Relaxed point defects in SiO2 (Pm-3m)

Each is one defect in a periodic cell, named by the atoms that it adds and removes. Nearby atoms may have rearranged, and its site needn't be the most stable one. Unless it was free, the lattice is the bulk crystal's, which may come from another functional.

One interstitial H atom (HO48Si24, charge +1), loosely relaxed in r2SCAN:
73
Lattice="11.9094 0 0 0 11.9094 0 0 0 11.9094" pbc="T T T"
Si 4.367 2.165 0.008
Si 7.511 2.192 0
O 5.932 2.523 0.032
O 8.337 3.563 0.005
Si 2.165 4.367 0.008
O 2.522 5.932 0.031
O 9.352 5.966 0.005
Si 2.192 7.511 0
Si 9.731 7.531 0.009
O 3.563 8.336 0.005
O 8.379 8.379 0.011
O 5.966 9.352 0.005
Si 7.532 9.731 0.009
O 7.895 1.334 1.317
O 10.584 4.025 1.293
O 1.334 7.894 1.317
O 10.59 7.885 1.335
O 4.025 10.584 1.294
O 7.885 10.59 1.336
O 3.97 1.336 1.36
O 1.335 3.97 1.36
Si 11.892 4.402 2.145
Si 4.403 11.893 2.146
Si 7.531 0.014 2.168
Si 0.013 7.531 2.168
O 5.956 0.015 2.534
O 0.015 5.955 2.534
H 1.911 1.909 3.201
O 8.371 0.045 3.535
O 11.882 3.537 3.52
O 0.045 8.371 3.535
O 3.538 11.883 3.52
O 1.437 1.437 3.901
O 10.709 1.188 4.044
O 1.188 10.709 4.045
O 10.498 10.498 4.053
Si 11.848 2.23 4.402
Si 11.854 9.7 4.403
Si 2.23 11.85 4.402
Si 9.7 11.853 4.403
O 9.331 0.013 5.96
O 2.49 0.113 5.954
O 0.112 2.49 5.954
O 0.013 9.331 5.96
Si 9.722 0.008 7.528
Si 0.007 9.722 7.528
Si 2.181 0.014 7.56
Si 0.014 2.181 7.56
O 10.581 1.344 7.844
O 1.344 10.582 7.843
O 10.612 10.612 7.863
O 1.319 1.319 7.951
O 3.563 0 8.354
O 8.381 0.005 8.387
O 0 3.563 8.354
O 0.005 8.381 8.387
O 5.961 -0.001 9.366
O -0.001 5.96 9.366
Si 7.527 0.009 9.742
Si 11.886 4.396 9.73
Si 0.008 7.527 9.742
Si 4.396 11.886 9.73
O 4.012 1.274 10.62
O 7.874 1.342 10.587
O 1.274 4.011 10.62
O 10.551 4.03 10.565
O 1.341 7.874 10.587
O 10.605 7.89 10.608
O 4.03 10.552 10.566
O 7.891 10.606 10.609
O 3.518 3.518 11.905
Si 9.699 4.398 11.889
Si 4.398 9.699 11.89

One interstitial H atom (HO48Si24, charge -1), loosely relaxed in r2SCAN:
73
Lattice="11.9094 0 0 0 11.9094 0 0 0 11.9094" pbc="T T T"
Si 7.449 2.243 0
Si 4.32 2.28 -0.001
O 5.902 2.696 0.001
O 8.393 3.532 0
Si 9.756 4.392 0
H 0.569 5.521 0
O 2.831 5.934 -0.001
O 9.318 5.952 0
Si 2.249 7.435 0
Si 9.775 7.498 0.001
O 3.532 8.41 0
O 8.45 8.414 0.001
O 5.981 9.322 -0.001
Si 4.412 9.728 0
Si 7.541 9.73 0.001
O 4.086 1.342 1.315
O 7.776 1.349 1.316
O 10.591 4.033 1.334
O 1.387 7.788 1.332
O 10.634 7.835 1.326
O 4.077 10.603 1.317
O 7.864 10.609 1.319
O 1.39 3.923 1.442
Si 4.4 0.024 2.175
Si 7.497 0.017 2.183
Si 0.029 4.376 2.179
Si 0.053 7.459 2.175
O 5.951 11.901 2.631
O 0.013 5.925 2.663
O 8.391 0.004 3.513
O 11.851 3.518 3.546
O 0.042 8.376 3.501
O 3.52 11.907 3.515
O 1.33 1.33 4.043
O 10.604 1.274 4.053
O 10.573 10.543 4.055
O 1.31 10.598 4.071
Si 2.185 0.009 4.393
Si 11.905 2.178 4.389
Si 0.006 9.698 4.391
Si 9.726 11.878 4.394
O 2.601 0.01 5.954
O 11.904 2.559 5.953
O 0.002 9.29 5.955
O 9.311 11.881 5.955
Si 2.186 0.01 7.515
Si 11.905 2.179 7.518
Si 0.006 9.699 7.519
Si 9.727 11.88 7.516
O 1.311 10.599 7.839
O 1.33 1.33 7.863
O 10.605 1.276 7.855
O 10.574 10.545 7.856
O 3.521 -0.001 8.393
O 8.392 0.005 8.398
O 11.851 3.52 8.361
O 0.042 8.378 8.41
O 0.013 5.927 9.247
O 5.952 11.9 9.278
Si 4.401 0.024 9.734
Si 7.498 0.018 9.727
Si 0.029 4.377 9.729
Si 0.053 7.46 9.735
O 1.391 3.923 10.463
O 4.087 1.343 10.592
O 7.776 1.351 10.592
O 10.594 4.034 10.577
O 1.388 7.79 10.577
O 10.637 7.837 10.587
O 4.077 10.604 10.592
O 7.866 10.612 10.593
O 3.372 3.528 11.908
Si 1.979 4.504 11.907

One interstitial H atom (HO96Si48, atomic moments summing to 0.6 μB), loosely relaxed in r2SCAN:
145
Lattice="11.9094 11.9094 0 11.9094 0 -11.9094 0 11.9094 -11.9094" pbc="T T T"
O 8.377 11.908 -20.285
O 10.591 10.59 -19.778
O 13.229 10.592 -19.777
O 10.59 13.226 -19.776
O 13.228 13.228 -19.774
Si 11.91 9.726 -19.426
Si 9.725 11.908 -19.426
Si 14.095 11.91 -19.426
Si 11.908 14.092 -19.426
O 11.912 9.334 -17.864
O 9.333 11.909 -17.863
O 14.486 11.911 -17.864
O 11.906 14.485 -17.864
Si 11.911 9.728 -16.302
Si 9.724 11.91 -16.301
Si 14.093 11.913 -16.302
Si 11.908 14.094 -16.301
O 10.59 10.591 -15.953
O 13.229 10.594 -15.951
O 10.59 13.228 -15.949
O 13.227 13.23 -15.949
O 11.912 8.382 -15.441
O 8.374 11.913 -15.444
O 15.442 11.914 -15.443
O 11.908 15.441 -15.44
O 11.901 5.953 -14.51
O 5.953 11.909 -14.482
O 17.863 11.91 -14.481
O 11.906 17.863 -14.48
Si 11.905 4.394 -14.096
Si 11.911 7.514 -14.099
Si 4.39 11.907 -14.094
Si 7.516 11.913 -14.095
Si 16.299 11.912 -14.093
Si 19.426 11.91 -14.094
Si 11.907 16.299 -14.091
Si 11.91 19.427 -14.095
O 10.584 4.046 -13.228
O 13.227 4.049 -13.23
O 10.592 7.865 -13.231
O 13.235 7.853 -13.234
O 4.042 10.587 -13.229
O 7.87 10.596 -13.229
O 15.949 10.593 -13.229
O 19.779 10.593 -13.229
O 4.035 13.224 -13.228
O 7.864 13.234 -13.231
O 15.945 13.23 -13.228
O 19.775 13.23 -13.23
O 10.588 15.948 -13.226
O 13.226 15.947 -13.227
O 10.591 19.78 -13.23
O 13.23 19.777 -13.231
Si 9.718 4.397 -11.908
Si 14.095 4.394 -11.909
H 11.912 5.948 -11.909
O 9.315 5.959 -11.91
O 14.512 5.952 -11.909
Si 9.725 7.519 -11.91
Si 14.101 7.511 -11.911
O 3.536 8.374 -11.91
O 8.382 8.384 -11.909
O 15.443 8.38 -11.91
O 5.959 9.339 -11.911
O 17.866 9.341 -11.911
Si 4.394 9.724 -11.909
Si 7.521 9.731 -11.91
Si 16.302 9.729 -11.909
Si 19.43 9.728 -11.909
Si 4.388 14.087 -11.909
Si 7.515 14.096 -11.909
Si 16.298 14.093 -11.909
Si 19.425 14.093 -11.909
O 5.95 14.48 -11.908
O 17.861 14.48 -11.908
O 8.373 15.446 -11.909
O 15.44 15.443 -11.91
O 20.281 15.443 -11.909
Si 9.724 16.302 -11.908
Si 14.09 16.3 -11.909
O 9.339 17.866 -11.91
O 14.479 17.864 -11.909
Si 9.727 19.43 -11.91
Si 14.094 19.428 -11.911
O 10.584 4.051 -10.585
O 13.228 4.051 -10.587
O 10.592 7.867 -10.59
O 13.234 7.858 -10.59
O 4.045 10.586 -10.588
O 7.873 10.595 -10.59
O 15.953 10.591 -10.588
O 19.783 10.592 -10.59
O 4.039 13.224 -10.589
O 7.867 13.232 -10.59
O 15.948 13.229 -10.59
O 19.779 13.229 -10.59
O 10.588 15.954 -10.587
O 13.227 15.95 -10.589
O 10.592 19.783 -10.592
O 13.23 19.782 -10.593
Si 11.906 4.397 -9.72
Si 11.912 7.517 -9.723
Si 4.393 11.906 -9.724
Si 7.519 11.913 -9.725
Si 16.302 11.911 -9.724
Si 19.429 11.91 -9.726
Si 11.908 16.303 -9.724
Si 11.911 19.431 -9.728
O 11.907 5.957 -9.309
O 5.956 11.911 -9.337
O 17.866 11.913 -9.338
O 11.912 17.867 -9.339
O 11.907 3.529 -8.378
O 0.001 8.379 -8.378
O 11.913 8.387 -8.382
O 3.534 11.907 -8.375
O 8.377 11.912 -8.376
O 15.445 11.913 -8.375
O 11.909 15.446 -8.374
O 10.592 10.595 -7.871
O 13.229 10.599 -7.87
O 10.59 13.232 -7.866
O 13.229 13.234 -7.864
Si 11.911 9.732 -7.52
Si 9.725 11.912 -7.517
Si 14.096 11.915 -7.517
Si 11.909 14.097 -7.515
O 11.912 9.335 -5.958
O 9.333 11.909 -5.955
O 14.486 11.911 -5.955
O 11.906 14.484 -5.952
Si 11.91 9.723 -4.395
Si 9.723 11.905 -4.393
Si 14.093 11.908 -4.393
Si 11.907 14.088 -4.39
O 10.589 10.586 -4.046
O 13.228 10.588 -4.043
O 10.59 13.222 -4.039
O 13.227 13.224 -4.039
O 11.909 8.374 -3.536
O 8.374 11.908 -3.534
O 15.442 11.908 -3.534
O 11.906 15.434 -3.527
O 3.527 3.524 -0.001
O 8.378 8.378 0.001
